Relaxed structures: P-3m1 MgI2(0001) on P-3m1 Li2CeP2(0001)

1 cell of MgI2(0001) on 1 of Li2CeP2(0001), with [2-1-10] along [11-20]; the film is strained by −0.4% and −0.4% in the plane and +0.4% along its normal. The learned potential PET-MAD placed the film on the substrate, for up to three pairs of terminations. DFT then relaxed up to 6 Å on each side of the interface, with the rest of the substrate held and the rest of the film rigid, and the same atoms of each slab alone.

The interface (4 Ce, 6 I, 8 Li, 3 Mg and 8 P atoms), relaxed in r2SCAN+rVV10:
29
Lattice="4.1392 0 0 -2.0696 3.5847 0 0 0 57.6" pbc="T T F"
Li 2.075 1.203 6.592
P 0.005 2.396 7.446
Ce 0.007 0.005 8.994
P 2.073 1.197 10.52
Li 0 2.39 11.473
Li 2.07 1.195 13.073
P 0 2.39 14.05
Ce 0 0 15.588
P 2.07 1.195 17.125
Li 0 2.39 18.102
Li 2.07 1.195 19.703
P 0 2.39 20.68
Ce 0 0 22.217
P 2.07 1.195 23.755
Li 0 2.39 24.732
Li 2.07 1.195 26.332
P 0 2.388 27.297
Ce 2.069 3.583 28.825
P 2.068 1.193 30.366
Li 0 2.387 31.206
I -0.036 2.385 34.102
Mg 2.033 3.579 35.76
I 2.033 1.19 37.428
I -0.051 2.382 40.949
Mg 2.018 3.576 42.621
I 2.018 1.187 44.294
I -0.055 2.378 47.817
Mg 2.014 3.571 49.482
I 2.016 1.183 51.142

The strained slab of P-3m1 MgI2(0001) alone (6 I and 3 Mg atoms), relaxed in r2SCAN+rVV10:
9
Lattice="4.1392 0 0 -2.0696 3.5847 0 0 0 30.24" pbc="T T F"
I -0.058 2.376 6.597
Mg 2.01 3.571 8.261
I 2.011 1.181 9.927
I -0.055 2.382 13.451
Mg 2.015 3.577 15.123
I 2.015 1.188 16.796
I -0.058 2.379 20.319
Mg 2.011 3.572 21.984
I 2.013 1.184 23.644
